Relaxed crystal structures

TaCoGe (F-43m), relaxed in r2SCAN+rVV10:
{"group": "F-43m", "cell": {"a": 5.649}, "sites": [["Ta", "4a", 0, 0, 0], ["Ge", "4b", 0.5, 0.5, 0.5], ["Co", "4c", 0.25, 0.25, 0.25]]}

HfPtGe (F-43m), relaxed in r2SCAN+rVV10:
{"group": "F-43m", "cell": {"a": 6.118}, "sites": [["Hf", "4a", 0, 0, 0], ["Ge", "4b", 0.5, 0.5, 0.5], ["Pt", "4c", 0.25, 0.25, 0.25]]}

ThPtGe (F-43m), relaxed in r2SCAN+rVV10:
{"group": "F-43m", "cell": {"a": 6.599}, "sites": [["Th", "4a", 0, 0, 0], ["Ge", "4b", 0.5, 0.5, 0.5], ["Pt", "4c", 0.25, 0.25, 0.25]]}

Tl2Ge2S3 (R-3m), relaxed in r2SCAN+rVV10:
{"group": "R-3m", "cell": {"a": 3.868, "c": 38.084}, "sites": [["S", "3a", 0, 0, 0], ["Ge", "6c", 0, 0, 0.3731], ["S", "6c", 0, 0, 0.7456], ["Tl", "6c", 0, 0, 0.1268]]}
